Relaxed surfaces of CaIrZn3 (P4/nmm)

Miller indices refer to the conventional cell with roughly a = 6.2 Å, c = 5.1 Å. A slab's termination, or an adsorbate's site, needn't be the most stable one. Unless it was free, the lattice is the bulk crystal's, which may come from another functional.

A (100) slab with O added as an adsorbate (4 Ca, 4 Ir, 1 O and 12 Zn atoms), relaxed in RPBE with the first 13 atoms held:
21
Lattice="5.1939 0 0 0 6.3044 0 0 0 26.0527" pbc="T T F"
Zn 1.424 1.576 6.056
Ir 4.068 1.576 6.555
Ca 0.033 4.728 6.617
Zn 2.614 0.089 7.908
Zn 2.614 3.064 7.908
Ca 0 1.576 9.412
Ir 1.49 4.728 9.412
Zn 4.211 4.728 9.412
Zn 2.597 0 10.988
Zn 2.597 3.152 10.988
Zn 0.983 1.576 12.564
Ir 3.704 1.576 12.564
Ca 0 4.728 12.564
Zn 2.579 3.154 14.129
Zn 2.579 6.303 14.129
Ir 1.608 4.728 15.766
Zn 4.308 4.728 15.796
Ca 5.169 1.576 15.86
Zn 2.577 0.057 17.301
Zn 2.577 3.095 17.301
O 3.697 1.576 17.562

A (100) slab with O added as an adsorbate (4 Ca, 4 Ir, 1 O and 12 Zn atoms), relaxed in RPBE with the first 12 atoms held:
21
Lattice="5.1939 0 0 0 6.3044 0 0 0 26.0527" pbc="T T F"
Zn 2.219 0.259 6.315
Zn 2.219 2.893 6.315
Zn 4.183 4.728 7.539
Ir 1.5 4.728 7.812
Ca 5.111 1.576 8.121
Zn 2.597 0 9.412
Zn 2.597 3.152 9.412
Zn 0.983 1.576 10.988
Ir 3.704 1.576 10.988
Ca 0 4.728 10.988
Zn 2.597 0 12.564
Zn 2.597 3.152 12.564
Ca 0.035 1.639 14.144
Zn 4.283 4.736 14.078
Ir 1.568 4.708 14.225
Zn 2.672 0.127 15.594
Zn 2.704 3.089 15.761
Ca 0.09 4.684 17
Ir 4.01 1.444 17.2
Zn 1.616 1.567 17.64
O 0.203 0.344 18.076

A (100) slab (4 Ca, 4 Ir and 12 Zn atoms), relaxed in RPBE with the first 13 atoms held:
20
Lattice="5.1939 0 0 0 6.3044 0 0 0 26.0527" pbc="T T F"
Zn 1.424 1.576 6.056
Ir 4.068 1.576 6.555
Ca 0.033 4.728 6.617
Zn 2.614 0.089 7.908
Zn 2.614 3.064 7.908
Ca 0 1.576 9.412
Ir 1.49 4.728 9.412
Zn 4.211 4.728 9.412
Zn 2.597 0 10.988
Zn 2.597 3.152 10.988
Zn 0.983 1.576 12.564
Ir 3.704 1.576 12.564
Ca 0 4.728 12.564
Zn 2.606 3.222 14.099
Zn 2.606 6.235 14.099
Ca 5.1 1.576 15.417
Ir 1.48 4.728 15.743
Zn 4.168 4.728 16.042
Zn 2.228 0.269 17.216
Zn 2.228 2.883 17.216

A (100) slab with CO added as an adsorbate (1 C, 4 Ca, 4 Ir, 1 O and 12 Zn atoms), relaxed in RPBE with the first 12 atoms held:
22
Lattice="5.1939 0 0 0 6.3044 0 0 0 26.0527" pbc="T T F"
Zn 2.219 0.259 6.315
Zn 2.219 2.893 6.315
Zn 4.183 4.728 7.539
Ir 1.5 4.728 7.812
Ca 5.111 1.576 8.121
Zn 2.597 0 9.412
Zn 2.597 3.152 9.412
Zn 0.983 1.576 10.988
Ir 3.704 1.576 10.988
Ca 0 4.728 10.988
Zn 2.597 0 12.564
Zn 2.597 3.152 12.564
Ca 0.044 1.587 14.122
Zn 4.254 4.736 14.068
Ir 1.551 4.725 14.211
Zn 2.674 0.085 15.708
Zn 2.707 3.058 15.702
Ca 0 4.753 17
Ir 3.916 1.537 17.371
Zn 1.274 1.602 17.476
C 3.998 1.332 19.223
O 3.976 1.205 20.389

A (100) slab with CO added as an adsorbate (1 C, 4 Ca, 4 Ir, 1 O and 12 Zn atoms), relaxed in RPBE with the first 12 atoms held:
22
Lattice="5.1939 0 0 0 6.3044 0 0 0 26.0527" pbc="T T F"
Zn 2.219 0.259 6.315
Zn 2.219 2.893 6.315
Zn 4.183 4.728 7.539
Ir 1.5 4.728 7.812
Ca 5.111 1.576 8.121
Zn 2.597 0 9.412
Zn 2.597 3.152 9.412
Zn 0.983 1.576 10.988
Ir 3.704 1.576 10.988
Ca 0 4.728 10.988
Zn 2.597 0 12.564
Zn 2.597 3.152 12.564
Ca 0.023 1.593 14.142
Zn 4.232 4.744 14.074
Ir 1.522 4.714 14.19
Zn 2.587 0.052 15.71
Zn 2.691 3.075 15.688
Ca 5.184 4.626 17.022
Ir 3.88 1.446 17.33
Zn 1.264 1.657 17.484
C 4.199 0.279 18.717
O 4.431 5.656 19.436

A (100) slab (4 Ca, 4 Ir and 12 Zn atoms), relaxed in RPBE with the first 12 atoms held:
20
Lattice="5.1939 0 0 0 6.3044 0 0 0 26.0527" pbc="T T F"
Zn 2.219 0.259 6.315
Zn 2.219 2.893 6.315
Zn 4.183 4.728 7.539
Ir 1.5 4.728 7.812
Ca 5.111 1.576 8.121
Zn 2.597 0 9.412
Zn 2.597 3.152 9.412
Zn 0.983 1.576 10.988
Ir 3.704 1.576 10.988
Ca 0 4.728 10.988
Zn 2.597 0 12.564
Zn 2.597 3.152 12.564
Zn 4.271 4.731 14.043
Ir 1.57 4.728 14.216
Ca 0.066 1.581 14.269
Zn 2.691 0.077 15.712
Zn 2.697 3.085 15.72
Ca 0.078 4.738 16.93
Ir 4.128 1.574 17.071
Zn 1.484 1.579 17.536

A (201) slab with O added as an adsorbate (6 Ca, 6 Ir, 1 O and 18 Zn atoms), relaxed in RPBE with the first 18 atoms held:
31
Lattice="6.3044 0 0 0 12.1513 0 0 0 21.9559" pbc="T T F"
Ir 4.728 0.834 6.594
Zn 1.576 7.316 6.576
Zn 3.28 10.968 6.785
Zn 6.177 10.968 6.785
Ca 1.576 1.764 7.159
Zn 0.285 5.157 7.303
Zn 2.868 5.157 7.303
Ca 4.728 7.967 7.325
Zn 4.728 3.147 7.397
Ir 1.576 9.441 7.806
Ir 4.728 5.22 8.988
Zn 1.576 11.629 9.116
Ca 4.728 0.378 9.376
Zn 0 3.389 9.728
Zn 3.152 3.389 9.728
Zn 0 9.465 9.728
Zn 3.152 9.465 9.728
Ca 1.576 6.4 10.08
Zn 4.728 7.239 10.407
Ir 1.576 1.573 10.524
Ir 4.728 9.441 11.638
Zn 1.576 3.761 11.934
Ca 1.576 11.035 12.137
Zn 3.343 1.75 12.297
Zn 6.114 1.75 12.297
Ca 4.728 4.974 12.586
Zn 0.167 8.029 12.705
Zn 2.985 8.029 12.705
Zn 4.728 11.631 12.671
Ir 1.576 6.003 12.882
O 4.728 2.873 13.069

A (201) slab with O added as an adsorbate (6 Ca, 6 Ir, 1 O and 18 Zn atoms), relaxed in RPBE with the first 18 atoms held:
31
Lattice="6.3044 0 0 0 12.1513 0 0 0 21.9559" pbc="T T F"
Ir 4.728 0.834 6.594
Zn 1.576 7.316 6.576
Zn 3.28 10.968 6.785
Zn 6.177 10.968 6.785
Ca 1.576 1.764 7.159
Zn 0.285 5.157 7.303
Zn 2.868 5.157 7.303
Ca 4.728 7.967 7.325
Zn 4.728 3.147 7.397
Ir 1.576 9.441 7.806
Ir 4.728 5.22 8.988
Zn 1.576 11.629 9.116
Ca 4.728 0.378 9.376
Zn 0 3.389 9.728
Zn 3.152 3.389 9.728
Zn 0 9.465 9.728
Zn 3.152 9.465 9.728
Ca 1.576 6.4 10.08
Zn 4.722 7.265 10.394
Ir 1.583 1.568 10.477
Ir 4.732 9.497 11.637
Zn 6.011 1.467 12.139
Zn 3.439 1.554 12.141
Zn 1.465 3.551 12.08
Ca 1.643 10.942 12.13
Ca 4.614 4.985 12.469
Zn 0.246 8.082 12.554
Zn 3.099 7.881 12.685
Ir 1.474 6.005 12.933
Zn 4.736 11.536 12.976
O 0.281 4.463 13.369

A (201) slab with CO added as an adsorbate (1 C, 6 Ca, 6 Ir, 1 O and 18 Zn atoms), relaxed in RPBE with the first 18 atoms held:
32
Lattice="6.3044 0 0 0 12.1513 0 0 0 21.9559" pbc="T T F"
Ir 4.728 0.834 6.594
Zn 1.576 7.316 6.576
Zn 3.28 10.968 6.785
Zn 6.177 10.968 6.785
Ca 1.576 1.764 7.159
Zn 0.285 5.157 7.303
Zn 2.868 5.157 7.303
Ca 4.728 7.967 7.325
Zn 4.728 3.147 7.397
Ir 1.576 9.441 7.806
Ir 4.728 5.22 8.988
Zn 1.576 11.629 9.116
Ca 4.728 0.378 9.376
Zn 0 3.389 9.728
Zn 3.152 3.389 9.728
Zn 0 9.465 9.728
Zn 3.152 9.465 9.728
Ca 1.576 6.4 10.08
Zn 4.735 7.285 10.345
Ir 1.578 1.573 10.489
Ir 4.705 9.432 11.664
Zn 1.673 3.638 12.092
Ca 1.604 10.897 12.145
Zn 3.443 1.549 12.172
Zn 6.032 1.539 12.159
Ca 4.767 4.975 12.313
Zn 2.972 7.823 12.575
Zn 0.053 7.978 12.834
Zn 4.735 11.531 12.926
Ir 1.38 5.865 13.15
C 0.469 5.212 14.632
O 6.303 4.843 15.647

A (201) slab (6 Ca, 6 Ir and 18 Zn atoms), relaxed in RPBE with the first 18 atoms held:
30
Lattice="6.3044 0 0 0 12.1513 0 0 0 21.9559" pbc="T T F"
Ir 4.728 0.834 6.594
Zn 1.576 7.316 6.576
Zn 3.28 10.968 6.785
Zn 6.177 10.968 6.785
Ca 1.576 1.764 7.159
Zn 0.285 5.157 7.303
Zn 2.868 5.157 7.303
Ca 4.728 7.967 7.325
Zn 4.728 3.147 7.397
Ir 1.576 9.441 7.806
Ir 4.728 5.22 8.988
Zn 1.576 11.629 9.116
Ca 4.728 0.378 9.376
Zn 0 3.389 9.728
Zn 3.152 3.389 9.728
Zn 0 9.465 9.728
Zn 3.152 9.465 9.728
Ca 1.576 6.4 10.08
Zn 4.726 7.305 10.341
Ir 1.579 1.561 10.464
Ir 4.716 9.49 11.652
Zn 3.446 1.637 12.148
Zn 1.577 3.637 12.058
Ca 1.582 10.967 12.128
Zn 6.021 1.635 12.151
Ca 4.776 5.032 12.308
Zn 0.122 7.976 12.671
Zn 2.996 7.967 12.666
Ir 1.547 5.947 12.869
Zn 4.735 11.619 12.877

A (100) slab (4 Ca, 4 Ir and 12 Zn atoms), relaxed in RPBE with the first 10 atoms held:
20
Lattice="5.1939 0 0 0 6.3044 0 0 0 26.0527" pbc="T T F"
Ca 0 1.576 10.662
Ir 1.49 4.728 10.662
Zn 4.211 4.728 10.662
Zn 2.597 0 12.238
Zn 2.597 3.152 12.238
Zn 0.983 1.576 13.814
Ir 3.704 1.576 13.814
Ca 0 4.728 13.814
Zn 2.597 0 15.391
Zn 2.597 3.152 15.391
Zn 1.426 1.576 7.309
Ir 4.067 1.576 7.805
Ca 0.037 4.728 7.866
Zn 2.615 0.09 9.161
Zn 2.615 3.062 9.161
Ca 5.111 1.576 16.683
Ir 1.498 4.728 16.989
Zn 4.183 4.728 17.266
Zn 2.225 0.261 18.485
Zn 2.225 2.891 18.485

A (100) slab (4 Ca, 4 Ir and 12 Zn atoms), relaxed in RPBE with the first 10 atoms held:
20
Lattice="5.1939 0 0 0 6.3044 0 0 0 26.0527" pbc="T T F"
Zn 1.426 1.576 6.059
Ir 4.067 1.576 6.555
Ca 0.037 4.728 6.616
Zn 2.615 0.09 7.911
Zn 2.615 3.062 7.911
Ca 0 1.576 9.412
Ir 1.49 4.728 9.412
Zn 4.211 4.728 9.412
Zn 2.597 0 10.988
Zn 2.597 3.152 10.988
Zn 0.939 1.576 12.501
Ir 3.645 1.576 12.624
Ca 5.148 4.728 12.607
Zn 2.543 3.222 14.141
Zn 2.543 6.235 14.141
Ca 5.061 1.576 15.39
Ir 1.403 4.728 15.774
Zn 4.089 4.728 16.077
Zn 2.087 0.256 17.291
Zn 2.087 2.896 17.291

A (100) slab (4 Ca, 4 Ir and 12 Zn atoms), relaxed in RPBE with the first 10 atoms held:
20
Lattice="5.1939 0 0 0 6.3044 0 0 0 26.0527" pbc="T T F"
Zn 2.225 0.261 6.318
Zn 2.225 2.891 6.318
Zn 4.183 4.728 7.537
Ir 1.498 4.728 7.814
Ca 5.111 1.576 8.12
Zn 2.597 0 9.412
Zn 2.597 3.152 9.412
Zn 0.983 1.576 10.988
Ir 3.704 1.576 10.988
Ca 0 4.728 10.988
Zn 2.614 0.016 12.603
Zn 2.614 3.136 12.603
Zn 4.293 4.728 14.057
Ir 1.587 4.728 14.235
Ca 0.082 1.576 14.279
Zn 2.714 0.082 15.719
Zn 2.714 3.07 15.719
Ca 0.097 4.728 16.936
Ir 4.154 1.576 17.079
Zn 1.509 1.576 17.56

A (100) slab with Cl added as an adsorbate (8 Ca, 1 Cl, 8 Ir and 24 Zn atoms), relaxed in RPBE with the first 20 atoms held:
41
Lattice="5.1939 6.3044 0 -5.1939 6.3044 0 0 0 26.0527" pbc="T T F"
Zn -3.768 7.881 6.059
Zn 1.426 7.881 6.059
Ir -1.127 1.576 6.555
Ca 0.037 4.728 6.616
Ir -1.127 7.881 6.555
Ca 0.037 11.033 6.616
Zn -2.579 6.395 7.911
Zn 2.615 6.395 7.911
Zn -2.579 9.366 7.911
Zn 2.615 9.366 7.911
Ca 0 1.576 9.412
Ir -3.704 4.728 9.412
Zn -0.983 4.728 9.412
Ir 1.49 4.728 9.412
Ca 0 7.881 9.412
Zn -0.983 11.033 9.412
Zn -2.597 3.152 10.988
Zn 2.597 3.152 10.988
Zn -2.597 6.304 10.988
Zn 2.597 6.304 10.988
Zn 0.918 1.576 12.476
Zn 0.93 7.881 12.484
Ca -0.053 4.731 12.616
Ir -1.564 7.881 12.622
Ca -0.053 11.03 12.616
Ir 3.618 7.881 12.652
Zn 2.547 3.231 14.156
Zn -2.647 6.225 14.156
Zn 2.519 6.23 14.172
Zn 2.519 9.531 14.172
Ca -0.143 7.881 15.316
Ca -0.044 1.576 15.358
Ir 1.405 4.7 15.82
Ir -3.789 4.757 15.82
Zn -1.128 4.753 16.074
Zn -1.128 11.008 16.074
Zn 1.859 6.543 17.383
Zn 1.859 9.218 17.383
Zn 1.569 3.294 17.784
Zn -3.625 6.162 17.784
Cl -3.244 7.881 19.422

A (100) slab with Cl added as an adsorbate (8 Ca, 1 Cl, 8 Ir and 24 Zn atoms), relaxed in RPBE with the first 20 atoms held:
41
Lattice="5.1939 6.3044 0 -5.1939 6.3044 0 0 0 26.0527" pbc="T T F"
Zn 2.225 2.891 6.318
Zn -2.969 6.565 6.318
Zn 2.225 6.565 6.318
Zn 2.225 9.196 6.318
Zn -1.011 4.728 7.537
Zn -1.011 11.033 7.537
Ir -3.696 4.728 7.814
Ir 1.498 4.728 7.814
Ca -0.083 1.576 8.12
Ca -0.083 7.881 8.12
Zn -2.597 3.152 9.412
Zn 2.597 3.152 9.412
Zn -2.597 6.304 9.412
Zn 2.597 6.304 9.412
Zn 0.983 1.576 10.988
Ca 0 4.728 10.988
Ir -1.49 7.881 10.988
Zn 0.983 7.881 10.988
Ir 3.704 7.881 10.988
Ca 0 11.033 10.988
Zn -2.586 3.145 12.597
Zn -2.572 6.32 12.587
Zn 2.574 6.316 12.603
Zn -2.584 9.436 12.599
Zn -0.895 4.751 14.08
Zn -0.915 11.049 14.052
Ir 1.585 4.688 14.243
Ir -3.621 4.752 14.21
Ca 0.083 1.573 14.276
Ca 0.056 7.899 14.303
Zn -2.465 3.067 15.627
Zn 2.649 6.343 15.742
Zn -2.49 6.387 15.708
Zn -2.403 9.394 15.757
Ca 0.072 10.995 16.942
Ir -1.118 1.564 17.063
Ca 0.049 4.536 17.067
Ir -1.159 7.831 17.208
Zn -3.781 7.834 17.539
Zn 1.443 8.019 17.472
Cl -0.673 6.132 19.082

A (100) slab (8 Ca, 8 Ir and 24 Zn atoms), relaxed in RPBE with the first 20 atoms held:
40
Lattice="5.1939 6.3044 0 -5.1939 6.3044 0 0 0 26.0527" pbc="T T F"
Zn -3.768 7.881 6.059
Zn 1.426 7.881 6.059
Ir -1.127 1.576 6.555
Ca 0.037 4.728 6.616
Ir -1.127 7.881 6.555
Ca 0.037 11.033 6.616
Zn -2.579 6.395 7.911
Zn 2.615 6.395 7.911
Zn -2.579 9.366 7.911
Zn 2.615 9.366 7.911
Ca 0 1.576 9.412
Ir -3.704 4.728 9.412
Zn -0.983 4.728 9.412
Ir 1.49 4.728 9.412
Ca 0 7.881 9.412
Zn -0.983 11.033 9.412
Zn -2.597 3.152 10.988
Zn 2.597 3.152 10.988
Zn -2.597 6.304 10.988
Zn 2.597 6.304 10.988
Zn 0.943 1.576 12.502
Zn 0.943 7.881 12.503
Ca -0.042 4.729 12.609
Ir -1.545 7.881 12.619
Ir 3.648 7.881 12.62
Ca -0.042 11.032 12.609
Zn -2.645 3.219 14.142
Zn 2.548 3.22 14.14
Zn -2.646 6.236 14.14
Zn 2.548 6.238 14.142
Ca -0.122 1.576 15.39
Ca -0.129 7.881 15.392
Ir -3.783 4.728 15.771
Ir 1.411 4.729 15.771
Zn -1.097 4.726 16.067
Zn -1.097 11.035 16.067
Zn 2.116 2.894 17.272
Zn -3.078 6.563 17.272
Zn 2.09 6.559 17.289
Zn 2.09 9.202 17.289

A (100) slab with OH added as an adsorbate (8 Ca, 1 H, 8 Ir, 1 O and 24 Zn atoms), relaxed in RPBE with the first 20 atoms held:
42
Lattice="5.1939 6.3044 0 -5.1939 6.3044 0 0 0 26.0527" pbc="T T F"
Zn 2.225 2.891 6.318
Zn -2.969 6.565 6.318
Zn 2.225 6.565 6.318
Zn 2.225 9.196 6.318
Zn -1.011 4.728 7.537
Zn -1.011 11.033 7.537
Ir -3.696 4.728 7.814
Ir 1.498 4.728 7.814
Ca -0.083 1.576 8.12
Ca -0.083 7.881 8.12
Zn -2.597 3.152 9.412
Zn 2.597 3.152 9.412
Zn -2.597 6.304 9.412
Zn 2.597 6.304 9.412
Zn 0.983 1.576 10.988
Ca 0 4.728 10.988
Ir -1.49 7.881 10.988
Zn 0.983 7.881 10.988
Ir 3.704 7.881 10.988
Ca 0 11.033 10.988
Zn -2.591 3.161 12.551
Zn 2.585 3.151 12.577
Zn -2.594 6.301 12.554
Zn 2.585 6.302 12.574
Ir -3.704 4.729 14.097
Zn -0.947 4.734 14.132
Ca -0.033 1.562 14.215
Ir 1.55 4.729 14.221
Ca -0.015 7.893 14.216
Zn -0.976 11.032 14.182
Zn 2.557 6.589 15.539
Zn -2.645 9.151 15.51
Zn -2.627 3.242 15.757
Zn -2.642 6.224 15.758
Ir -1.22 1.651 17.028
Ir -1.221 7.82 17.021
Ca 0.308 4.701 17.14
Zn -3.871 7.762 17.503
Zn 1.318 8.019 17.483
Ca -1.004 10.973 17.463
O 2.163 4.809 18.457
H 2.118 5.456 19.18

A (100) slab with OH added as an adsorbate (8 Ca, 1 H, 8 Ir, 1 O and 24 Zn atoms), relaxed in RPBE with the first 20 atoms held:
42
Lattice="5.1939 6.3044 0 -5.1939 6.3044 0 0 0 26.0527" pbc="T T F"
Zn -3.768 7.881 6.059
Zn 1.426 7.881 6.059
Ir -1.127 1.576 6.555
Ca 0.037 4.728 6.616
Ir -1.127 7.881 6.555
Ca 0.037 11.033 6.616
Zn -2.579 6.395 7.911
Zn 2.615 6.395 7.911
Zn -2.579 9.366 7.911
Zn 2.615 9.366 7.911
Ca 0 1.576 9.412
Ir -3.704 4.728 9.412
Zn -0.983 4.728 9.412
Ir 1.49 4.728 9.412
Ca 0 7.881 9.412
Zn -0.983 11.033 9.412
Zn -2.597 3.152 10.988
Zn 2.597 3.152 10.988
Zn -2.597 6.304 10.988
Zn 2.597 6.304 10.988
Zn 0.924 1.576 12.476
Zn 0.932 7.881 12.482
Ca -0.05 4.731 12.613
Ir -1.562 7.881 12.623
Ir 3.623 7.881 12.648
Ca -0.05 11.03 12.613
Zn 2.553 3.226 14.167
Zn -2.641 6.231 14.167
Zn 2.523 6.224 14.164
Zn 2.523 9.537 14.164
Ca -0.071 1.576 15.34
Ca -0.124 7.881 15.317
Ir 1.422 4.704 15.831
Ir -3.772 4.753 15.831
Zn -1.111 4.751 16.085
Zn -1.111 11.011 16.084
Zn 1.884 6.542 17.391
Zn 1.877 9.223 17.398
Zn 1.628 3.211 17.725
Zn -3.565 6.246 17.725
O -3.228 7.881 18.856
H -3.63 7.881 19.741

A (100) slab with OH added as an adsorbate (8 Ca, 1 H, 8 Ir, 1 O and 24 Zn atoms), relaxed in RPBE with the first 20 atoms held:
42
Lattice="5.1939 6.3044 0 -5.1939 6.3044 0 0 0 26.0527" pbc="T T F"
Zn -3.768 7.881 6.059
Zn 1.426 7.881 6.059
Ir -1.127 1.576 6.555
Ca 0.037 4.728 6.616
Ir -1.127 7.881 6.555
Ca 0.037 11.033 6.616
Zn -2.579 6.395 7.911
Zn 2.615 6.395 7.911
Zn -2.579 9.366 7.911
Zn 2.615 9.366 7.911
Ca 0 1.576 9.412
Ir -3.704 4.728 9.412
Zn -0.983 4.728 9.412
Ir 1.49 4.728 9.412
Ca 0 7.881 9.412
Zn -0.983 11.033 9.412
Zn -2.597 3.152 10.988
Zn 2.597 3.152 10.988
Zn -2.597 6.304 10.988
Zn 2.597 6.304 10.988
Zn 0.933 1.576 12.546
Zn 0.934 7.881 12.476
Ca -0.04 4.722 12.602
Ir -1.55 7.88 12.626
Ir 3.642 7.881 12.613
Ca -0.04 11.04 12.603
Zn -2.625 3.244 14.109
Zn 2.569 6.212 14.108
Zn 2.528 3.185 14.163
Zn -2.666 6.271 14.163
Ca -0.033 7.88 15.373
Ca -0.222 1.574 15.53
Ir -3.747 4.719 15.775
Ir 1.448 4.738 15.775
Zn -1.068 4.773 15.985
Zn -1.07 10.989 15.984
Zn 1.977 2.932 17.37
Zn 2.157 6.401 17.397
Zn -3.195 6.533 17.353
Zn 2.149 9.36 17.399
O 3.656 7.882 17.655
H -1.025 1.58 18.483

A (100) slab (8 Ca, 8 Ir and 24 Zn atoms), relaxed in RPBE with the first 20 atoms held:
40
Lattice="5.1939 6.3044 0 -5.1939 6.3044 0 0 0 26.0527" pbc="T T F"
Zn 2.225 2.891 6.318
Zn -2.969 6.565 6.318
Zn 2.225 6.565 6.318
Zn 2.225 9.196 6.318
Zn -1.011 4.728 7.537
Zn -1.011 11.033 7.537
Ir -3.696 4.728 7.814
Ir 1.498 4.728 7.814
Ca -0.083 1.576 8.12
Ca -0.083 7.881 8.12
Zn -2.597 3.152 9.412
Zn 2.597 3.152 9.412
Zn -2.597 6.304 9.412
Zn 2.597 6.304 9.412
Zn 0.983 1.576 10.988
Ca 0 4.728 10.988
Ir -1.49 7.881 10.988
Zn 0.983 7.881 10.988
Ir 3.704 7.881 10.988
Ca 0 11.033 10.988
Zn -2.587 3.139 12.596
Zn -2.587 6.318 12.596
Zn 2.608 6.317 12.595
Zn -2.586 9.444 12.595
Zn -0.912 4.728 14.05
Zn -0.912 11.033 14.052
Ir -3.615 4.729 14.233
Ir 1.577 4.728 14.232
Ca 0.071 1.576 14.274
Ca 0.072 7.881 14.272
Zn -2.488 3.062 15.71
Zn -2.488 6.395 15.71
Zn 2.704 6.387 15.715
Zn -2.49 9.374 15.717
Ca 0.077 4.728 16.934
Ca 0.093 11.034 16.931
Ir -1.046 1.573 17.074
Ir -1.047 7.882 17.077
Zn -3.691 7.882 17.566
Zn 1.504 7.879 17.565
